Relaxed structures from a DFT study of CH2CHC(O)CHCCHC adsorbed on Rh(111)

They can include metastable forms and reference structures, such as a clean host or a free molecule. Learned potentials proposed many of the starting structures, and made any amorphous part.

A slab (C7H5ORh64), relaxed in rev-vdW-DF2 with the first 32 atoms held:
77
Lattice="10.7803 0 0 -5.3901 9.336 0 0 0 22.5" pbc="T T F"
Rh 0 1.556 6
Rh 2.695 1.556 6
Rh 5.39 1.556 6
Rh 8.085 1.556 6
Rh -1.347 3.89 6
Rh 1.347 3.89 6
Rh 4.043 3.89 6
Rh 6.738 3.89 6
Rh -2.695 6.224 6
Rh 0 6.224 6
Rh 2.695 6.224 6
Rh 5.39 6.224 6
Rh -4.043 8.558 6
Rh -1.348 8.558 6
Rh 1.348 8.558 6
Rh 4.043 8.558 6
Rh 1.347 0.778 8.2
Rh 4.043 0.778 8.2
Rh 6.738 0.778 8.2
Rh 9.433 0.778 8.2
Rh 0 3.112 8.2
Rh 2.695 3.112 8.2
Rh 5.39 3.112 8.2
Rh 8.085 3.112 8.2
Rh -1.347 5.446 8.2
Rh 1.347 5.446 8.2
Rh 4.043 5.446 8.2
Rh 6.738 5.446 8.2
Rh -2.695 7.78 8.2
Rh 0 7.78 8.2
Rh 2.695 7.78 8.2
Rh 5.39 7.78 8.2
Rh -1.371 6.995 10.342
Rh 2.685 0.004 10.352
Rh 5.387 0.006 10.362
Rh 8.076 0.006 10.362
Rh 10.763 0.001 10.356
Rh 1.347 2.341 10.371
Rh -1.346 2.352 10.374
Rh 4.047 2.353 10.372
Rh 6.737 2.354 10.382
Rh -0.013 4.672 10.35
Rh 2.704 4.672 10.37
Rh 5.395 4.661 10.396
Rh 8.075 4.662 10.399
Rh 1.355 6.985 10.37
Rh 4.04 6.982 10.385
Rh 6.715 6.98 10.379
Rh 0.002 1.511 12.522
Rh 2.702 1.52 12.519
Rh 5.395 1.536 12.514
Rh 8.099 1.553 12.529
Rh -2.723 6.277 12.507
Rh -4.047 8.577 12.513
Rh -1.365 8.578 12.536
Rh 1.331 8.577 12.536
Rh 4.001 8.571 12.523
Rh 1.375 3.82 12.572
Rh -1.348 3.883 12.644
Rh 4.058 3.865 12.617
Rh -0.032 6.34 12.562
Rh 5.375 6.282 12.561
Rh 2.648 6.249 12.658
Rh 6.791 3.864 12.775
C -0.009 4.814 13.754
C 2.373 4.968 14.235
C 1.073 4.496 14.637
O 5.161 6.034 14.576
C 3.544 4.237 14.687
C 4.894 4.753 14.661
C 6.012 3.809 14.815
C 7.352 4.259 14.845
H 7.543 5.327 14.989
H 5.759 2.789 15.121
H 3.386 3.304 15.246
H 8.127 3.585 15.213
H 0.958 3.789 15.47

A slab (C7H5ORh64), relaxed in rev-vdW-DF2 with the first 32 atoms held:
77
Lattice="10.7803 0 0 -5.3901 9.336 0 0 0 22.5" pbc="T T F"
Rh 0 1.556 6
Rh 2.695 1.556 6
Rh 5.39 1.556 6
Rh 8.085 1.556 6
Rh -1.347 3.89 6
Rh 1.347 3.89 6
Rh 4.043 3.89 6
Rh 6.738 3.89 6
Rh -2.695 6.224 6
Rh 0 6.224 6
Rh 2.695 6.224 6
Rh 5.39 6.224 6
Rh -4.043 8.558 6
Rh -1.348 8.558 6
Rh 1.348 8.558 6
Rh 4.043 8.558 6
Rh 1.347 0.778 8.2
Rh 4.043 0.778 8.2
Rh 6.738 0.778 8.2
Rh 9.433 0.778 8.2
Rh 0 3.112 8.2
Rh 2.695 3.112 8.2
Rh 5.39 3.112 8.2
Rh 8.085 3.112 8.2
Rh -1.347 5.446 8.2
Rh 1.347 5.446 8.2
Rh 4.043 5.446 8.2
Rh 6.738 5.446 8.2
Rh -2.695 7.78 8.2
Rh 0 7.78 8.2
Rh 2.695 7.78 8.2
Rh 5.39 7.78 8.2
Rh 4.049 2.333 10.342
Rh -0.001 0.008 10.373
Rh 2.698 0.004 10.358
Rh 8.078 0 10.358
Rh -1.347 2.345 10.394
Rh 1.336 2.333 10.361
Rh 6.741 2.329 10.36
Rh -2.683 4.664 10.402
Rh -0.021 4.673 10.403
Rh 2.678 4.663 10.36
Rh 5.399 4.662 10.354
Rh -4.029 6.994 10.378
Rh -1.351 7.007 10.379
Rh 1.325 6.998 10.373
Rh 4.043 7.003 10.354
Rh -0.017 9.329 10.372
Rh 5.361 1.547 12.521
Rh 8.072 1.533 12.524
Rh 1.371 3.933 12.518
Rh 4.039 3.879 12.521
Rh 6.694 3.855 12.524
Rh 2.703 6.223 12.516
Rh 5.338 6.191 12.515
Rh 3.971 8.533 12.526
Rh 1.317 8.572 12.529
Rh 2.705 1.626 12.584
Rh -2.742 6.195 12.593
Rh 0.016 6.243 12.561
Rh -4.116 8.491 12.583
Rh -0.019 1.534 12.688
Rh -1.374 8.589 12.66
Rh -1.353 3.825 12.758
C 1.451 0.814 13.816
C -2.607 8.143 14.238
O -0.273 6.284 14.591
C -1.508 5.862 14.666
C -2.642 6.762 14.684
C -3.68 9.021 14.653
C -0.699 3.486 14.825
C -1.762 4.421 14.809
H 0.321 3.854 14.971
H 8.011 4.124 15.116
H -0.894 2.479 15.196
H -3.524 6.423 15.245
H -4.345 8.744 15.482

A slab (C7H5ORh64), relaxed in rev-vdW-DF2 with the first 32 atoms held:
77
Lattice="10.7803 0 0 -5.3901 9.336 0 0 0 22.5" pbc="T T F"
Rh 0 1.556 6
Rh 2.695 1.556 6
Rh 5.39 1.556 6
Rh 8.085 1.556 6
Rh -1.347 3.89 6
Rh 1.347 3.89 6
Rh 4.043 3.89 6
Rh 6.738 3.89 6
Rh -2.695 6.224 6
Rh 0 6.224 6
Rh 2.695 6.224 6
Rh 5.39 6.224 6
Rh -4.043 8.558 6
Rh -1.348 8.558 6
Rh 1.348 8.558 6
Rh 4.043 8.558 6
Rh 1.347 0.778 8.2
Rh 4.043 0.778 8.2
Rh 6.738 0.778 8.2
Rh 9.433 0.778 8.2
Rh 0 3.112 8.2
Rh 2.695 3.112 8.2
Rh 5.39 3.112 8.2
Rh 8.085 3.112 8.2
Rh -1.347 5.446 8.2
Rh 1.347 5.446 8.2
Rh 4.043 5.446 8.2
Rh 6.738 5.446 8.2
Rh -2.695 7.78 8.2
Rh 0 7.78 8.2
Rh 2.695 7.78 8.2
Rh 5.39 7.78 8.2
Rh 2.692 4.668 10.346
Rh 0.002 0.011 10.355
Rh 5.391 0.002 10.372
Rh 8.081 0.014 10.355
Rh 1.359 2.322 10.353
Rh 4.052 2.323 10.361
Rh 6.746 2.329 10.363
Rh 9.417 2.317 10.393
Rh -2.7 4.678 10.379
Rh -0.012 4.671 10.356
Rh 5.406 4.67 10.376
Rh -4.044 7.029 10.375
Rh -1.354 7.035 10.396
Rh 1.341 7.017 10.363
Rh 4.045 7.01 10.366
Rh -2.688 9.333 10.414
Rh 2.699 1.602 12.523
Rh 5.361 1.591 12.522
Rh -1.332 3.926 12.531
Rh 1.339 3.898 12.526
Rh 4.013 3.915 12.511
Rh -0.005 6.208 12.523
Rh 2.685 6.183 12.508
Rh 5.384 6.202 12.52
Rh -2.707 6.256 12.538
Rh 1.332 8.519 12.531
Rh -0.008 1.649 12.599
Rh 6.739 3.916 12.575
Rh 3.997 8.498 12.557
Rh -4.037 8.567 12.695
Rh -1.348 8.566 12.707
Rh 8.072 1.622 12.831
C -0.043 0.11 13.798
C 8.33 0.146 14.22
C 7.01 2.475 14.529
C 5.789 0.223 14.619
C 5.758 1.684 14.584
H 6.778 3.585 14.572
C 1.686 8.845 14.606
C 4.249 9.052 14.647
O -0.72 8.889 14.733
H 4.865 2.124 15.047
H 1.706 7.91 15.182
H 7.761 2.331 15.324
H 4.372 8.313 15.45

A slab (C7H5ORh64), relaxed in rev-vdW-DF2 with the first 32 atoms held:
77
Lattice="10.7803 0 0 -5.3901 9.336 0 0 0 22.5" pbc="T T F"
Rh 0 1.556 6
Rh 2.695 1.556 6
Rh 5.39 1.556 6
Rh 8.085 1.556 6
Rh -1.347 3.89 6
Rh 1.347 3.89 6
Rh 4.043 3.89 6
Rh 6.738 3.89 6
Rh -2.695 6.224 6
Rh 0 6.224 6
Rh 2.695 6.224 6
Rh 5.39 6.224 6
Rh -4.043 8.558 6
Rh -1.348 8.558 6
Rh 1.348 8.558 6
Rh 4.043 8.558 6
Rh 1.347 0.778 8.2
Rh 4.043 0.778 8.2
Rh 6.738 0.778 8.2
Rh 9.433 0.778 8.2
Rh 0 3.112 8.2
Rh 2.695 3.112 8.2
Rh 5.39 3.112 8.2
Rh 8.085 3.112 8.2
Rh -1.347 5.446 8.2
Rh 1.347 5.446 8.2
Rh 4.043 5.446 8.2
Rh 6.738 5.446 8.2
Rh -2.695 7.78 8.2
Rh 0 7.78 8.2
Rh 2.695 7.78 8.2
Rh 5.39 7.78 8.2
Rh 5.373 0.003 10.371
Rh 1.352 2.334 10.37
Rh 4.024 2.332 10.364
Rh 6.72 2.331 10.374
Rh 9.435 2.325 10.363
Rh -2.697 4.672 10.373
Rh 0.002 4.675 10.353
Rh 2.68 4.666 10.365
Rh 5.382 4.67 10.359
Rh -4.034 7.016 10.416
Rh -1.359 7.011 10.398
Rh 1.347 7.002 10.35
Rh 4.045 6.999 10.365
Rh -5.385 9.331 10.391
Rh -2.712 9.33 10.378
Rh 2.694 9.33 10.355
Rh 8.031 1.523 12.514
Rh 4.023 3.938 12.518
Rh 6.669 3.882 12.528
Rh 2.672 6.216 12.522
Rh 5.4 6.216 12.533
Rh 1.357 8.533 12.525
Rh 4.006 8.535 12.529
Rh -0.056 1.542 12.551
Rh 2.687 1.611 12.553
Rh 5.391 1.556 12.586
Rh -1.425 3.811 12.558
Rh 1.336 3.919 12.625
Rh 0.01 6.274 12.604
Rh -4.069 8.546 12.64
Rh -1.338 8.587 12.557
Rh -2.689 6.21 12.753
C -1.196 5.385 13.845
C 0.2 3.353 14.215
C 4.009 0.833 14.466
C 1.493 1.103 14.611
C 2.835 1.666 14.644
C 0.277 1.956 14.634
C -0.913 4.202 14.624
O -4.052 9.135 14.662
H -1.494 9.097 14.732
H 4.958 1.246 14.851
H 2.957 2.688 15.017
H -0.533 1.549 15.256
H -1.57 3.893 15.45

A slab (C7H5ORh64), relaxed in rev-vdW-DF2 with the first 32 atoms held:
77
Lattice="10.7803 0 0 -5.3901 9.336 0 0 0 22.5" pbc="T T F"
Rh 0 1.556 6
Rh 2.695 1.556 6
Rh 5.39 1.556 6
Rh 8.085 1.556 6
Rh -1.347 3.89 6
Rh 1.347 3.89 6
Rh 4.043 3.89 6
Rh 6.738 3.89 6
Rh -2.695 6.224 6
Rh 0 6.224 6
Rh 2.695 6.224 6
Rh 5.39 6.224 6
Rh -4.043 8.558 6
Rh -1.348 8.558 6
Rh 1.348 8.558 6
Rh 4.043 8.558 6
Rh 1.347 0.778 8.2
Rh 4.043 0.778 8.2
Rh 6.738 0.778 8.2
Rh 9.433 0.778 8.2
Rh 0 3.112 8.2
Rh 2.695 3.112 8.2
Rh 5.39 3.112 8.2
Rh 8.085 3.112 8.2
Rh -1.347 5.446 8.2
Rh 1.347 5.446 8.2
Rh 4.043 5.446 8.2
Rh 6.738 5.446 8.2
Rh -2.695 7.78 8.2
Rh 0 7.78 8.2
Rh 2.695 7.78 8.2
Rh 5.39 7.78 8.2
Rh -1.354 7.008 10.349
Rh -0.003 0.013 10.386
Rh 2.693 0.009 10.367
Rh 8.077 0.006 10.375
Rh -1.336 2.326 10.38
Rh 1.327 2.341 10.417
Rh 4.036 2.331 10.36
Rh 6.745 2.327 10.362
Rh -0.009 4.662 10.398
Rh 2.689 4.667 10.372
Rh 5.397 4.662 10.372
Rh 8.089 4.657 10.371
Rh -4.042 7.012 10.357
Rh 1.335 7.008 10.352
Rh 4.044 7.014 10.361
Rh 0.005 9.331 10.364
Rh 5.343 1.53 12.515
Rh 8.03 1.533 12.546
Rh 2.692 1.578 12.54
Rh 4.08 3.851 12.533
Rh -2.692 6.248 12.528
Rh 5.443 6.207 12.518
Rh -4.009 8.55 12.529
Rh -1.34 8.553 12.526
Rh 0.017 1.551 12.627
Rh -1.388 3.898 12.566
Rh 6.725 3.896 12.584
Rh -0.062 6.223 12.607
Rh 2.805 6.203 12.555
Rh 1.317 8.546 12.629
Rh 4.081 8.527 12.551
Rh 1.352 3.921 12.732
C 1.317 5.629 13.837
C 2.388 7.848 14.21
C 8.058 3.062 14.461
C 9.089 0.748 14.604
C 7.928 1.628 14.637
C 2.2 6.461 14.62
C 3.56 8.607 14.634
O -0.486 1.267 14.656
H -1.738 3.504 14.722
H 7.227 3.673 14.854
H 6.986 1.22 15.016
H 4.315 8.106 15.256
H 2.786 6.043 15.45
